Relaxed structures: Pa-3 RuS2(100) on Fd-3m Si(100)

1 cell of RuS2(100) on 2 of Si(100), with [001] along [001]; the film is strained by −3.3% and −3.3% in the plane and +1.3% along its normal. The learned potential PET-MAD placed the film on the substrate, for up to three pairs of terminations. DFT then relaxed up to 6 Å on each side of the interface, with the rest of the substrate held and the rest of the film rigid, and the same atoms of each slab alone.

The strained slab of Pa-3 RuS2(100) alone (16 Ru and 32 S atoms), relaxed in r2SCAN+rVV10:
48
Lattice="3.8403 3.8403 0 -3.8403 3.8403 0 0 0 34.56" pbc="T T F"
S -0.186 0.561 6.672
S 0.613 3.602 6.672
Ru -2.159 5.484 7.433
Ru 1.696 5.47 7.433
S -1.057 3.568 7.985
S -0.221 6.572 7.986
S 0.886 1.686 9.496
S 1.738 4.675 9.496
Ru -0.17 3.613 10.167
Ru -0.175 7.459 10.168
S -2.093 2.55 10.834
S -1.238 5.536 10.833
S -0.163 0.63 12.36
S 0.68 3.623 12.358
Ru -2.088 5.543 13.013
Ru 1.753 5.541 13.013
S -1.016 3.621 13.668
S -0.17 6.614 13.67
S 0.906 1.7 15.203
S 1.75 4.692 15.203
Ru -0.167 3.619 15.858
Ru -0.165 7.462 15.859
S -2.085 2.548 16.514
S -1.236 5.542 16.513
S 0.68 3.623 18.049
S -0.163 0.63 18.051
Ru -2.088 5.543 18.704
Ru 1.753 5.541 18.704
S -1.016 3.621 19.359
S -0.17 6.614 19.361
S 0.906 1.7 20.894
S 1.75 4.692 20.894
Ru -0.167 3.619 21.549
Ru -0.165 7.462 21.55
S -2.085 2.548 22.205
S -1.236 5.542 22.204
S -0.17 0.631 23.736
S 0.684 3.616 23.735
Ru -2.08 5.528 24.401
Ru 1.743 5.546 24.402
S -1.03 3.601 25.065
S -0.185 6.596 25.066
S 0.862 1.647 26.587
S 1.705 4.642 26.587
Ru -0.243 3.57 27.119
Ru -0.21 7.378 27.121
S -2.119 2.482 27.876
S -1.297 5.505 27.875
